Relaxed structures from a DFT study of atomic F adsorbed on bare diamond(100), with symmetric dimers (2×1)

They can include metastable forms and reference structures, such as a clean host or a free molecule. Learned potentials proposed many of the starting structures, and made any amorphous part.

A slab (C128FH16, net moment 1 μB), relaxed in r2SCAN+rVV10 with the first 64 atoms held:
145
Lattice="10.0616 0 0 0 10.0616 0 0 0 24" pbc="T T F"
H 0.001 0.067 5
H 2.516 0.067 5
H 5.032 0.066 5
H 7.547 0.067 5
H 0.001 2.549 5.038
H 2.516 2.549 5.038
H 5.032 2.549 5.038
H 7.547 2.549 5.038
H 0 5.096 5.001
H 2.516 5.096 5.001
H 5.031 5.096 5.001
H 7.546 5.096 5.001
H 0 7.579 5.038
H 2.516 7.579 5.038
H 5.031 7.579 5.038
H 7.546 7.579 5.038
C 0.001 0.481 6.013
C 2.516 0.481 6.013
C 5.032 0.481 6.013
C 7.547 0.481 6.013
C 0.001 2.103 6.038
C 2.516 2.103 6.038
C 5.032 2.103 6.038
C 7.547 2.103 6.038
C 0.001 5.511 6.014
C 2.516 5.511 6.014
C 5.031 5.511 6.014
C 7.547 5.511 6.014
C 0 7.133 6.038
C 2.516 7.133 6.038
C 5.031 7.133 6.038
C 7.547 7.133 6.038
C 1.258 0.115 6.818
C 3.774 0.115 6.818
C 6.289 0.115 6.818
C 8.805 0.115 6.818
C 1.258 5.146 6.818
C 3.774 5.146 6.818
C 6.289 5.146 6.818
C 8.804 5.146 6.818
C 1.258 2.451 6.853
C 3.774 2.451 6.853
C 6.289 2.451 6.853
C 8.805 2.451 6.853
C 1.258 7.481 6.852
C 3.774 7.481 6.853
C 6.289 7.481 6.853
C 8.804 7.481 6.853
C 1.258 3.819 7.641
C 3.774 3.819 7.641
C 6.289 3.819 7.641
C 8.804 3.819 7.641
C 1.258 8.85 7.641
C 3.774 8.85 7.641
C 6.289 8.85 7.641
C 8.804 8.85 7.641
C 1.258 1.255 7.83
C 3.774 1.255 7.829
C 6.289 1.255 7.83
C 8.805 1.255 7.829
C 1.258 6.286 7.829
C 3.774 6.286 7.83
C 6.289 6.286 7.83
C 8.804 6.286 7.83
C 0.001 3.82 8.565
C 2.516 3.82 8.566
C 5.031 3.82 8.565
C 7.547 3.82 8.563
C 5.034 8.85 8.57
C 10.059 8.85 8.57
C 2.516 8.851 8.564
C 7.547 8.851 8.565
C 0.001 1.258 8.68
C 2.516 1.258 8.681
C 5.031 1.258 8.68
C 7.547 1.259 8.679
C 2.516 6.288 8.68
C 5.034 6.289 8.684
C 7.547 6.289 8.68
C 10.06 6.289 8.684
C 0.001 2.564 9.439
C 2.516 2.564 9.44
C 5.031 2.564 9.44
C 7.547 2.564 9.439
C 2.516 7.594 9.437
C 7.547 7.596 9.439
C 5.038 7.593 9.452
C 10.055 7.593 9.452
C 0 0.015 9.597
C 2.516 0.013 9.597
C 5.032 0.015 9.597
C 7.547 0.016 9.594
C 0.001 5.043 9.596
C 2.516 5.045 9.598
C 5.031 5.043 9.596
C 7.547 5.042 9.592
C 1.258 2.566 10.278
C 3.774 2.566 10.278
C 6.289 2.566 10.277
C 8.805 2.566 10.277
C 1.259 7.596 10.277
C 3.773 7.596 10.277
C 6.311 7.592 10.296
C 8.782 7.592 10.296
C 1.258 0.013 10.538
C 3.774 0.013 10.538
C 6.289 0.018 10.532
C 8.805 0.018 10.532
C 1.258 5.045 10.538
C 3.774 5.045 10.538
C 6.29 5.043 10.531
C 8.804 5.043 10.531
C 1.258 1.374 11.325
C 3.774 1.374 11.325
C 6.289 1.376 11.322
C 8.804 1.376 11.322
C 6.289 3.712 11.349
C 8.804 3.712 11.349
C 1.256 6.407 11.324
C 3.776 6.407 11.324
C 6.3 6.404 11.314
C 8.793 6.404 11.314
C 1.257 8.739 11.347
C 3.775 8.739 11.347
C 1.258 3.711 11.35
C 3.774 3.711 11.35
C 6.303 8.756 11.354
C 8.79 8.756 11.354
C 0 1.839 12.013
C 2.516 1.839 12.013
C 5.032 1.839 12.013
C 7.547 1.838 12.012
C 0 3.235 12.028
C 2.516 3.235 12.029
C 5.032 3.235 12.028
C 7.547 3.233 12.026
C 2.516 6.87 12.015
C 5.04 6.875 12.005
C 10.054 6.875 12.005
C 2.516 8.263 12.031
C 5.038 8.261 12.017
C 10.056 8.261 12.017
C 7.547 6.775 12.12
C 7.547 8.352 12.072
F 7.547 6.219 13.375
